Relaxed structures: Pm-3n W(100) on Fm-3m Cs2TeBr6(100)

5 cells of W(100) on 2 of Cs2TeBr6(100), with [02-1] along [001]; the film is strained by −3.4% and −3.4% in the plane and +2.2% along its normal. The learned potential PET-MAD placed the film on the substrate, for up to three pairs of terminations. DFT then relaxed up to 6 Å on each side of the interface, with the rest of the substrate held and the rest of the film rigid, and the same atoms of each slab alone.

The interface (48 Br, 16 Cs, 8 Te and 100 W atoms), relaxed in r2SCAN+rVV10:
172
Lattice="7.692 7.692 0 -7.692 7.692 0 0 0 50.4" pbc="T T F"
Br -3.846 3.849 7.14
Br 3.846 3.849 7.14
Cs -3.847 7.694 7.579
Cs 3.845 7.694 7.579
Te -3.841 3.845 9.888
Br -1.924 5.764 9.942
Br -5.761 9.618 9.949
Br -1.928 9.613 9.943
Br 1.931 9.618 9.949
Br 5.764 9.613 9.943
Te -3.841 11.537 9.888
Br -1.924 13.456 9.942
Br -5.757 5.765 9.952
Br 1.935 5.765 9.952
Br -3.836 3.845 12.594
Cs 0.009 3.841 12.645
Br -3.836 11.537 12.594
Cs 0.009 11.534 12.645
Br -7.692 7.69 12.68
Cs -3.84 7.689 12.696
Br 0 7.69 12.68
Cs 3.852 7.689 12.696
Te 0 0 15.398
Br -1.92 1.92 15.398
Br 1.92 1.92 15.398
Br -5.772 5.772 15.398
Br -1.92 5.772 15.398
Br 1.92 5.772 15.398
Br 5.772 5.772 15.398
Te 0 7.692 15.398
Br -1.92 9.612 15.398
Br 1.92 9.612 15.398
Br 0 0 18.113
Br -3.846 3.846 18.122
Cs 0 3.846 18.118
Br 3.846 3.846 18.122
Cs -3.846 7.692 18.118
Br 0 7.692 18.113
Cs 3.846 7.692 18.118
Cs 0 11.538 18.118
Br -1.926 1.926 20.837
Br 1.926 1.926 20.837
Te -3.846 3.846 20.837
Te 3.846 3.846 20.837
Br -5.766 5.766 20.837
Br -1.926 5.766 20.837
Br 1.926 5.766 20.837
Br 5.766 5.766 20.837
Br -1.926 9.618 20.837
Br 1.926 9.618 20.837
Br 0.008 7.665 23.35
Cs 0.01 11.365 23.517
Br 0.021 0.055 23.628
Br 3.827 3.838 23.561
Cs -0.006 4.006 23.558
Cs -3.69 7.704 23.551
Cs 3.687 7.661 23.552
Br 3.851 11.531 23.558
Br -5.756 5.826 26.114
Br 5.781 5.786 26.125
Te 7.683 7.687 26.194
Br 5.749 9.547 26.181
Br -1.936 9.587 26.248
Br 1.874 1.903 26.296
Br -1.998 5.815 26.33
Br 1.992 9.511 26.272
Br 1.892 5.728 26.411
Te 0.006 7.664 26.456
Cs 0.072 11.487 28.34
Cs -0.227 3.858 28.573
Br -7.213 7.534 29.688
Br -1.948 7.884 29.731
W -1.462 9.29 31.812
W -0.007 13.84 31.819
W 1.628 3.092 31.945
W -3.08 4.645 31.924
W 3.111 7.72 31.864
W -0.37 1.226 31.98
W 3.518 5.038 32.048
W 1.22 5.789 32.049
W -1.09 6.519 31.971
W -3.432 7.32 31.982
W -5.723 8.112 31.987
W 5.008 9.647 32.039
W 2.708 10.399 32.052
W 0.41 11.179 32.086
W -1.874 11.947 32.065
W -0.729 3.872 32.923
W -5.383 5.421 32.947
W 5.426 6.958 32.957
W 0.8 8.476 32.955
W -3.764 10.012 32.954
W -1.5 1.564 34.447
W 1.194 1.953 34.424
W -3.418 3.501 34.44
W 1.955 4.239 34.448
W -2.658 5.787 34.415
W 2.729 6.574 34.438
W -7.276 7.322 34.384
W -4.578 7.716 34.443
W -1.878 8.11 34.38
W 3.5 8.859 34.437
W 0.036 6.176 34.451
W -1.118 10.404 34.462
W 1.581 10.785 34.48
W -3.042 12.34 34.474
W -0.347 12.722 34.463
W -0.732 3.87 35.654
W -5.346 5.412 35.652
W 5.424 6.95 35.659
W 0.803 8.483 35.66
W -3.808 10.021 35.654
W -0.347 1.178 36.986
W 1.575 3.101 36.985
W -3.04 4.639 36.985
W 3.501 5.023 36.985
W 1.191 5.793 36.986
W -1.114 6.562 36.985
W -3.424 7.332 36.986
W 3.113 7.716 36.985
W -5.729 8.1 36.985
W -1.502 9.255 36.985
W 5.039 9.639 36.985
W 2.729 10.409 36.986
W 0.424 11.177 36.985
W -1.886 11.947 36.986
W 0.037 13.87 36.985
W -0.731 3.871 38.255
W -5.346 5.41 38.255
W 5.423 6.948 38.255
W 0.807 8.487 38.255
W -3.808 10.025 38.255
W -1.499 1.564 39.53
W 0.04 6.179 39.53
W -4.576 7.717 39.53
W 1.578 10.794 39.53
W -3.037 12.333 39.53
W 1.194 1.954 39.567
W -3.421 3.492 39.567
W 1.958 4.245 39.568
W -2.657 5.784 39.568
W 2.733 6.569 39.567
W -7.272 7.322 39.568
W -1.882 8.107 39.567
W 3.496 8.86 39.568
W -1.119 10.399 39.568
W -0.344 12.723 39.567
W -0.73 3.87 40.837
W -5.346 5.409 40.837
W 5.423 6.947 40.837
W 0.808 8.485 40.837
W -3.807 10.024 40.837
W -0.334 1.176 42.022
W 3.496 5.025 42.022
W 1.204 5.792 42.022
W -1.119 6.563 42.022
W -3.411 7.33 42.022
W -5.734 8.102 42.022
W 5.034 9.64 42.022
W 2.743 10.407 42.022
W 0.419 11.179 42.022
W -1.872 11.945 42.022
W 1.58 3.102 42.274
W -3.036 4.641 42.274
W 3.118 7.717 42.274
W -1.497 9.256 42.274
W 0.041 13.871 42.274
W -0.73 3.866 43.284
W -5.345 5.404 43.284
W 5.423 6.943 43.284
W 0.808 8.481 43.284
W -3.807 10.02 43.284

The slab of Fm-3m Cs2TeBr6(100) alone (48 Br, 16 Cs and 8 Te atoms), relaxed in r2SCAN+rVV10:
72
Lattice="7.692 7.692 0 -7.692 7.692 0 0 0 35.84" pbc="T T F"
Br -3.846 3.849 6.942
Br 3.846 3.849 6.942
Cs -3.847 7.694 7.381
Cs 3.845 7.694 7.381
Te -3.841 3.845 9.69
Br -1.924 5.764 9.745
Br -1.928 9.613 9.745
Br 5.764 9.613 9.745
Te -3.841 11.537 9.69
Br -1.924 13.456 9.745
Br -5.757 5.765 9.754
Br 1.935 5.765 9.754
Br -5.761 9.618 9.751
Br 1.931 9.618 9.751
Br -3.836 3.845 12.396
Cs 0.009 3.841 12.448
Br -3.836 11.537 12.396
Cs 0.009 11.534 12.448
Br -7.692 7.69 12.483
Cs -3.84 7.689 12.498
Br 0 7.69 12.483
Cs 3.852 7.689 12.498
Te 0 0 15.2
Br -1.92 1.92 15.2
Br 1.92 1.92 15.2
Br -5.772 5.772 15.2
Br -1.92 5.772 15.2
Br 1.92 5.772 15.2
Br 5.772 5.772 15.2
Te 0 7.692 15.2
Br -1.92 9.612 15.2
Br 1.92 9.612 15.2
Br 0 0 17.915
Br -3.846 3.846 17.924
Cs 0 3.846 17.92
Br 3.846 3.846 17.924
Cs -3.846 7.692 17.92
Br 0 7.692 17.915
Cs 3.846 7.692 17.92
Cs 0 11.538 17.92
Br -1.926 1.926 20.639
Br 1.926 1.926 20.639
Te -3.846 3.846 20.639
Te 3.846 3.846 20.639
Br -5.766 5.766 20.639
Br -1.926 5.766 20.639
Br 1.926 5.766 20.639
Br 5.766 5.766 20.639
Br -1.926 9.618 20.639
Br 1.926 9.618 20.639
Cs 0.001 3.843 23.347
Cs 0.001 11.535 23.347
Br -3.845 3.845 23.35
Cs -3.845 7.689 23.397
Br -0.003 7.692 23.445
Cs 3.847 7.689 23.397
Br 7.689 7.692 23.445
Br -3.845 11.537 23.35
Br -1.919 1.924 26.093
Br 1.912 1.923 26.092
Br -1.922 5.774 26.096
Br 1.908 5.766 26.093
Br 5.77 5.774 26.096
Br -1.919 9.616 26.093
Br 1.912 9.615 26.092
Br 1.908 13.458 26.093
Te -0.003 7.693 26.154
Te 7.689 7.693 26.154
Cs -0.004 3.845 28.459
Cs -0.004 11.537 28.459
Br -0.002 0.002 28.898
Br -0.001 7.694 28.898

The strained slab of Pm-3n W(100) alone (100 W atoms), relaxed in r2SCAN+rVV10:
100
Lattice="7.692 7.692 0 -7.692 7.692 0 0 0 25.6" pbc="T T F"
W 1.572 3.09 7.127
W -3.043 4.628 7.127
W 3.11 7.705 7.126
W -1.505 9.244 7.127
W 0.033 13.859 7.127
W -0.345 1.168 7.266
W 3.49 5.012 7.267
W 1.194 5.783 7.266
W -1.126 6.55 7.267
W -3.421 7.322 7.266
W -5.741 8.088 7.267
W 5.028 9.627 7.267
W 2.732 10.398 7.266
W 0.413 11.165 7.267
W -1.883 11.937 7.266
W -0.735 3.859 8.188
W -5.351 5.397 8.188
W 5.418 6.936 8.188
W 0.803 8.474 8.188
W -3.812 10.013 8.188
W -1.505 1.552 9.685
W 1.191 1.945 9.668
W -3.424 3.483 9.668
W 1.953 4.234 9.668
W -2.662 5.773 9.668
W 0.034 6.167 9.685
W 2.729 6.56 9.668
W -7.278 7.311 9.668
W -4.582 7.705 9.685
W -1.886 8.098 9.668
W 3.491 8.849 9.668
W -1.124 10.388 9.668
W 1.572 10.782 9.685
W -3.043 12.32 9.685
W -0.348 12.714 9.668
W -0.736 3.859 10.896
W -5.351 5.398 10.896
W 5.418 6.936 10.896
W 0.803 8.475 10.896
W -3.813 10.013 10.896
W -0.351 1.167 12.221
W 1.571 3.09 12.22
W -3.044 4.628 12.22
W 3.497 5.012 12.22
W 1.187 5.782 12.221
W -1.118 6.551 12.22
W -3.428 7.321 12.221
W 3.109 7.705 12.22
W -5.734 8.089 12.22
W -1.506 9.244 12.22
W 5.035 9.627 12.22
W 2.725 10.398 12.221
W 0.42 11.166 12.22
W -1.89 11.936 12.221
W 0.033 13.859 12.22
W -0.735 3.86 13.49
W -5.35 5.399 13.49
W 5.419 6.937 13.49
W 0.803 8.476 13.49
W -3.812 10.014 13.49
W -1.503 1.553 14.765
W 1.19 1.943 14.802
W -3.425 3.481 14.802
W 1.954 4.234 14.803
W -2.661 5.772 14.803
W 0.036 6.168 14.765
W 2.729 6.558 14.802
W -7.277 7.311 14.803
W -4.58 7.706 14.765
W -1.887 8.096 14.802
W 3.492 8.849 14.803
W -1.123 10.388 14.803
W 1.574 10.783 14.765
W -3.041 12.322 14.765
W -0.348 12.712 14.802
W -0.734 3.859 16.072
W -5.35 5.397 16.072
W 5.419 6.936 16.072
W 0.804 8.474 16.072
W -3.811 10.013 16.072
W -0.338 1.165 17.257
W 3.492 5.014 17.257
W 1.2 5.781 17.257
W -1.123 6.552 17.257
W -3.415 7.319 17.257
W -5.739 8.091 17.257
W 5.03 9.629 17.257
W 2.739 10.396 17.257
W 0.415 11.168 17.257
W -1.877 11.934 17.257
W 1.576 3.091 17.509
W -3.04 4.63 17.509
W 3.114 7.706 17.509
W -1.501 9.245 17.509
W 0.037 13.86 17.509
W -0.734 3.855 18.519
W -5.349 5.393 18.519
W 5.419 6.932 18.519
W 0.804 8.47 18.519
W -3.811 10.008 18.519

The interface (48 Br, 16 Cs, 8 Te and 100 W atoms), relaxed in r2SCAN+rVV10:
172
Lattice="7.692 7.692 0 -7.692 7.692 0 0 0 50.4" pbc="T T F"
Br -3.846 3.849 7.464
Br 3.846 3.849 7.464
Cs -3.847 7.694 7.903
Cs 3.845 7.694 7.903
Te -3.841 3.845 10.212
Te -3.841 11.537 10.212
Br -5.757 5.765 10.276
Br -1.924 5.764 10.267
Br 1.935 5.765 10.276
Br -5.761 9.618 10.274
Br -1.928 9.613 10.268
Br 1.931 9.618 10.274
Br 5.764 9.613 10.268
Br -1.924 13.456 10.267
Br -3.836 3.845 12.918
Br -3.836 11.537 12.918
Cs 0.009 3.841 12.97
Br -7.692 7.69 13.005
Cs -3.84 7.689 13.02
Br 0 7.69 13.005
Cs 3.852 7.689 13.02
Cs 0.009 11.534 12.97
Te 0 0 15.722
Br -1.92 1.92 15.722
Br 1.92 1.92 15.722
Br -5.772 5.772 15.722
Br -1.92 5.772 15.722
Br 1.92 5.772 15.722
Br 5.772 5.772 15.722
Te 0 7.692 15.722
Br -1.92 9.612 15.722
Br 1.92 9.612 15.722
Br 0 0 18.437
Br -3.846 3.846 18.447
Cs 0 3.846 18.442
Br 3.846 3.846 18.447
Cs -3.846 7.692 18.442
Br 0 7.692 18.437
Cs 3.846 7.692 18.442
Cs 0 11.538 18.442
Br -1.926 1.926 21.161
Br 1.926 1.926 21.161
Te -3.846 3.846 21.161
Te 3.846 3.846 21.161
Br -5.766 5.766 21.161
Br -1.926 5.766 21.161
Br 1.926 5.766 21.161
Br 5.766 5.766 21.161
Br -1.926 9.618 21.161
Br 1.926 9.618 21.161
Br -0.002 7.697 23.676
Br -0.012 0.032 23.828
Br -3.844 3.848 23.881
Br 3.845 3.849 23.894
Cs -0.008 4.086 23.875
Cs -3.601 7.749 23.883
Cs 3.6 7.65 23.888
Cs 0.006 11.314 23.866
Br -5.708 5.892 26.27
Br 5.701 9.527 26.309
Te -0.008 0.018 26.379
Br -1.889 13.479 26.442
Br 1.886 1.93 26.461
Br -2.034 5.877 26.809
Br 2.024 9.539 26.789
Te -0.006 7.71 26.909
Br 1.873 5.727 26.952
Br -1.869 9.701 26.963
Cs -0.309 3.57 28.731
Cs 0.343 11.878 28.709
Br 7.616 7.721 29.755
Br 0.061 7.783 30.24
W 5.461 7.052 31.522
W -5.319 8.53 31.534
W -3.783 3.942 31.595
W 0.854 5.499 31.56
W -0.729 10.074 31.565
W 0.065 0.095 32.561
W -1.468 4.707 32.622
W 3.155 6.253 32.617
W -3.029 9.323 32.619
W 1.597 10.868 32.623
W 2.747 3.553 32.729
W -2.618 12.027 32.728
W -1.857 2.029 32.791
W 0.472 2.811 32.781
W -5.704 5.856 32.788
W -3.424 6.622 32.764
W -1.106 7.401 32.762
W 1.238 8.176 32.766
W 3.557 8.951 32.761
W -0.341 12.763 32.787
W -3.781 3.942 34.025
W 0.837 5.486 34.011
W 5.472 7.026 33.986
W -5.344 8.551 33.987
W -0.708 10.09 34.012
W 3.529 5.102 35.229
W 2.767 7.402 35.244
W -2.637 8.174 35.245
W -3.4 10.474 35.229
W -0.316 1.247 35.252
W 1.605 3.176 35.299
W -1.089 3.566 35.258
W -1.859 5.866 35.252
W -4.556 6.251 35.309
W 0.065 7.788 35.297
W 4.684 9.326 35.308
W 1.988 9.711 35.252
W 1.219 12.012 35.26
W -1.477 12.401 35.3
W 0.445 14.33 35.253
W -3.781 3.943 36.597
W 0.836 5.484 36.587
W 5.449 7.018 36.579
W -5.319 8.56 36.581
W -0.705 10.094 36.588
W 0.065 0.097 37.839
W -1.86 2.019 37.838
W 0.449 2.789 37.838
W 2.755 3.557 37.838
W -1.474 4.713 37.839
W -5.705 5.866 37.838
W 3.142 6.251 37.839
W -3.398 6.634 37.838
W -1.089 7.404 37.838
W 1.217 8.172 37.838
W 3.526 8.943 37.838
W -3.012 9.328 37.839
W 1.603 10.866 37.839
W -2.628 12.019 37.838
W -0.321 12.788 37.838
W -3.782 3.943 39.146
W 0.834 5.481 39.146
W 5.449 7.019 39.146
W -5.32 8.558 39.146
W -0.705 10.096 39.146
W -0.318 1.248 40.386
W 1.604 3.176 40.359
W -1.092 3.568 40.388
W 3.524 5.106 40.388
W -1.857 5.863 40.386
W -4.549 6.253 40.359
W 2.759 7.401 40.386
W 0.066 7.792 40.359
W -2.63 8.183 40.388
W 4.681 9.33 40.359
W 1.985 9.722 40.388
W -3.395 10.478 40.386
W 1.22 12.016 40.386
W -1.473 12.407 40.359
W 0.447 14.337 40.388
W -3.784 3.946 41.84
W 0.831 5.484 41.84
W 5.446 7.022 41.84
W -5.322 8.561 41.84
W -0.707 10.099 41.84
W -1.858 2.024 42.77
W 0.449 2.792 42.777
W 2.757 3.562 42.77
W -5.705 5.869 42.777
W -3.396 6.639 42.77
W -1.09 7.408 42.777
W 1.219 8.177 42.77
W 3.525 8.946 42.777
W -2.628 12.023 42.777
W -0.319 12.792 42.77
W 0.069 0.101 42.969
W -1.47 4.716 42.969
W 3.146 6.255 42.969
W -3.008 9.331 42.969
W 1.607 10.87 42.969

The strained slab of Pm-3n W(100) alone (100 W atoms), relaxed in r2SCAN+rVV10:
100
Lattice="7.692 7.692 0 -7.692 7.692 0 0 0 25.6" pbc="T T F"
W -3.782 3.949 7.114
W 0.833 5.488 7.114
W 5.448 7.026 7.114
W -5.321 8.565 7.114
W -0.706 10.103 7.114
W 0.064 0.103 8.153
W -1.475 4.718 8.153
W 3.14 6.257 8.153
W -3.013 9.333 8.153
W 1.602 10.872 8.153
W -1.872 2.02 8.296
W 0.461 2.801 8.296
W 2.743 3.559 8.296
W -5.692 5.878 8.296
W -3.41 6.635 8.296
W -1.077 7.417 8.296
W 1.205 8.174 8.296
W 3.538 8.955 8.296
W -2.616 12.032 8.296
W -0.334 12.789 8.296
W -3.782 3.949 9.55
W 0.833 5.487 9.55
W 5.448 7.026 9.55
W -5.321 8.564 9.55
W -0.706 10.103 9.55
W -0.32 1.254 10.786
W -1.092 3.568 10.786
W 3.524 5.106 10.786
W -1.858 5.869 10.786
W 2.757 7.408 10.786
W -2.63 8.183 10.786
W 1.985 9.721 10.786
W -3.397 10.484 10.786
W 1.219 12.023 10.786
W 0.447 14.336 10.786
W 1.602 3.18 10.85
W -4.552 6.257 10.85
W 0.063 7.795 10.85
W 4.679 9.333 10.85
W -1.475 12.41 10.85
W -3.782 3.949 12.133
W 0.833 5.488 12.133
W 5.448 7.026 12.133
W -5.321 8.564 12.133
W -0.705 10.103 12.133
W 0.063 0.104 13.383
W -1.861 2.025 13.383
W 0.448 2.796 13.382
W 2.754 3.564 13.383
W -1.475 4.719 13.383
W -5.706 5.872 13.382
W 3.14 6.257 13.383
W -3.4 6.641 13.383
W -1.091 7.411 13.382
W 1.216 8.179 13.383
W 3.524 8.949 13.382
W -3.014 9.334 13.383
W 1.602 10.873 13.383
W -2.629 12.026 13.382
W -0.323 12.794 13.383
W -3.783 3.949 14.691
W 0.832 5.487 14.691
W 5.447 7.026 14.691
W -5.321 8.564 14.691
W -0.706 10.103 14.691
W -0.32 1.254 15.931
W 1.603 3.183 15.904
W -1.093 3.575 15.932
W 3.522 5.113 15.932
W -1.858 5.869 15.931
W -4.551 6.26 15.904
W 2.757 7.408 15.931
W 0.064 7.798 15.904
W -2.631 8.19 15.932
W 4.68 9.336 15.904
W 1.984 9.728 15.932
W -3.396 10.484 15.931
W 1.219 12.023 15.931
W -1.474 12.413 15.904
W 0.445 14.343 15.932
W -3.785 3.952 17.385
W 0.83 5.49 17.385
W 5.445 7.029 17.385
W -5.324 8.567 17.385
W -0.709 10.106 17.385
W -1.859 2.03 18.315
W 0.447 2.799 18.321
W 2.756 3.568 18.315
W -5.706 5.875 18.321
W -3.397 6.645 18.315
W -1.091 7.414 18.321
W 1.218 8.184 18.315
W 3.524 8.952 18.321
W -2.63 12.029 18.321
W -0.321 12.799 18.315
W 0.068 0.107 18.513
W -1.471 4.723 18.513
W 3.144 6.261 18.513
W -3.009 9.338 18.513
W 1.606 10.876 18.513
